Relaxed point defects in Cu2ZnSnS4 (I-42m)

Each is one defect in a periodic cell, named by the atoms that it adds and removes. Nearby atoms may have rearranged, and its site needn't be the most stable one. Unless it was free, the lattice is the bulk crystal's, which may come from another functional.

Cu in place of one Zn atom (Cu33S64Sn16Zn15, charge -1), relaxed in r2SCAN:
128
Lattice="10.8099 10.8099 0 -10.8099 10.8099 0 0 10.8099 10.8514" pbc="T T T"
Cu 0 0.002 0
Sn 2.705 8.098 0.003
Zn 5.423 10.809 0
Sn -8.138 13.476 0.038
Sn -2.704 13.506 0.002
Zn -5.405 16.212 0.002
Sn -2.676 18.939 0.038
S -1.323 4.091 1.426
S -4.1 6.719 1.443
S 1.303 6.72 1.442
S -6.727 9.494 1.427
S -1.318 9.501 1.435
S 4.089 9.504 1.437
S -9.533 12.094 1.431
S -4.102 12.123 1.442
S 1.304 12.125 1.441
S 6.717 12.132 1.432
S -6.717 14.911 1.431
S -1.316 14.908 1.437
S 4.088 14.905 1.438
S -4.106 17.524 1.434
S 1.312 17.534 1.433
S -1.284 20.341 1.417
Cu 0.01 2.691 2.687
Cu -2.697 5.4 2.704
Cu -5.411 8.11 2.704
Cu -0.002 8.11 2.715
Cu 5.407 8.108 2.711
Cu -8.117 10.819 2.69
Cu -2.7 10.81 2.714
Cu 2.706 10.812 2.716
Cu -5.409 13.516 2.711
Cu -0.001 13.516 2.715
Cu 5.41 13.511 2.705
Cu -8.103 16.213 2.711
Cu -2.703 16.219 2.71
Cu 2.704 16.22 2.705
Cu -0.012 18.931 2.687
Cu -2.683 21.608 2.684
S -1.384 6.795 3.988
S -4.009 9.42 3.982
S 1.399 9.424 3.987
S -6.792 12.201 3.981
S -1.383 12.204 3.992
S 4.027 12.205 3.989
S -9.415 14.821 3.971
S -4.004 14.826 3.986
S 1.401 14.831 3.984
S 6.806 14.827 3.978
S -6.791 17.613 3.993
S -1.379 17.615 3.977
S 4.021 17.611 3.985
S -3.994 20.237 3.967
S 1.401 20.229 3.975
S -1.385 23.017 3.98
Zn -2.697 8.108 5.426
Sn -5.406 10.808 5.424
Sn 0.002 10.803 5.436
Zn -8.109 13.51 5.414
Zn -2.701 13.511 5.433
Zn 2.701 13.506 5.426
Sn -10.799 16.206 5.425
Sn -5.405 16.207 5.425
Sn -0.012 16.206 5.424
Sn 5.405 16.206 5.424
Zn -8.107 18.916 5.437
Zn -2.702 18.916 5.412
Zn 2.697 18.917 5.421
Sn -5.404 21.595 5.424
Sn -0.002 21.61 5.412
Zn -2.699 24.315 5.421
S -1.403 9.422 6.873
S -4.019 12.203 6.867
S 1.387 12.208 6.87
S -6.808 14.826 6.862
S -1.396 14.82 6.877
S 4.005 14.825 6.871
S -9.432 17.617 6.873
S -4.018 17.613 6.857
S 1.386 17.604 6.861
S 6.791 17.612 6.864
S -6.815 20.237 6.882
S -1.398 20.231 6.862
S 4.008 20.229 6.866
S -4.025 23.015 6.86
S 1.383 23.013 6.856
S -1.401 25.64 6.865
Cu -5.403 13.517 8.137
Cu -8.109 16.221 8.138
Cu -2.706 16.214 8.137
Cu 2.699 16.211 8.144
Cu 8.107 16.221 8.143
Cu -5.407 18.917 8.137
Cu 0.003 18.917 8.133
Cu 5.411 18.92 8.143
Cu -2.705 21.623 8.133
Cu 2.701 21.622 8.134
Cu -5.409 24.32 8.143
Cu 0.001 24.323 8.133
Cu -2.696 10.826 8.157
Cu -0.008 13.5 8.162
Cu -10.8 18.933 8.161
Cu -8.127 21.612 8.165
S -1.277 12.095 9.418
S -4.092 14.911 9.417
S 1.325 14.901 9.422
S -6.703 17.523 9.413
S -1.302 17.53 9.406
S 4.1 17.53 9.406
S -9.527 20.344 9.431
S -4.087 20.313 9.412
S 1.32 20.311 9.414
S 6.728 20.305 9.421
S -6.716 22.943 9.418
S -1.305 22.936 9.408
S 4.101 22.933 9.407
S -4.087 25.715 9.411
S 1.316 25.718 9.412
S -1.314 28.347 9.415
Sn -2.673 13.476 10.811
Zn -5.404 16.211 10.846
Zn 0.001 16.197 10.85
Sn -8.134 18.936 10.811
Sn -2.704 18.907 10.846
Zn -5.422 21.618 10.849
Zn 0 21.618 10.849
Sn 2.703 24.316 10.847
Zn -0.001 27.042 10.849
